Relaxed point defects in ZnMg3Se4 (Pmn21)

Each is one defect in a periodic cell, named by the atoms that it adds and removes. Nearby atoms may have rearranged, and its site needn't be the most stable one. Unless it was free, the lattice is the bulk crystal's, which may come from another functional.

One Zn vacancy (Mg24Se32Zn7), relaxed in r2SCAN:
63
Lattice="8.3342 7.2161 -6.7628 16.6684 0 -13.5256 -16.6684 -14.4322 0" pbc="T T T"
Se 8.334 -6.465 -17.99
Se 16.668 1.36 -17.852
Mg 10.468 -4.923 -17.182
Zn 12.492 -1.234 -16.913
Zn 20.739 5.977 -16.869
Mg 18.801 2.394 -16.774
Se 6.328 -4.853 -14.545
Se 10.34 -4.853 -14.545
Se 4.121 -8.334 -14.429
Se 12.552 -1.237 -14.444
Se 16.668 6.166 -14.375
Se 2.079 -12.006 -14.271
Se 8.334 -1.132 -14.35
Se 14.59 2.426 -14.271
Mg 2.065 -9.607 -13.58
Mg 4.154 -5.929 -13.579
Mg 6.24 -2.422 -13.608
Mg 10.428 -2.422 -13.608
Mg 12.511 1.206 -13.599
Mg 14.603 4.825 -13.58
Zn 8.334 -5.84 -13.547
Se 0 -6.028 -11.071
Se -2.131 -9.63 -10.977
Se 2.131 -9.63 -10.977
Se 4.207 -6.142 -11.002
Se 6.203 -2.432 -11.017
Se 10.465 -2.432 -11.017
Se 12.411 1.057 -11
Se 8.334 1.208 -11.02
Se 2.213 -2.475 -10.744
Mg -2.134 -12.139 -10.419
Zn -4.158 -8.45 -10.15
Mg 0 -8.427 -10.167
Mg 8.334 -1.221 -10.188
Mg 2.123 -4.956 -10.132
Zn 4.263 -1.239 -10.106
Mg 10.401 2.394 -10.098
Mg 6.202 -4.822 -10.011
Se -4.218 -8.453 -7.681
Se 4.214 -1.118 -7.666
Se -1.987 -4.89 -7.574
Se 1.987 -4.89 -7.574
Se -6.352 -11.864 -7.514
Se 6.352 2.568 -7.514
Se 0 -1.141 -7.333
Mg -4.177 -6.01 -6.836
Mg -2.227 -2.466 -6.819
Mg 2.227 -2.466 -6.819
Mg 4.18 1.287 -6.817
Zn 8.334 1.262 -6.778
Zn 0 -6.041 -6.713
Se -8.334 -7.665 -6.582
Mg -6.299 -9.431 -6.516
Mg 6.299 5.001 -6.516
Mg 0 -1.139 -4.544
Se -4.077 -6.159 -4.237
Se -2.173 -2.412 -4.226
Se 2.173 -2.412 -4.226
Se 4.127 1.074 -4.239
Se -10.547 -9.691 -3.981
Mg -10.457 -12.172 -3.37
Mg -2.067 -4.822 -3.335
Mg -8.334 -8.689 -3.161
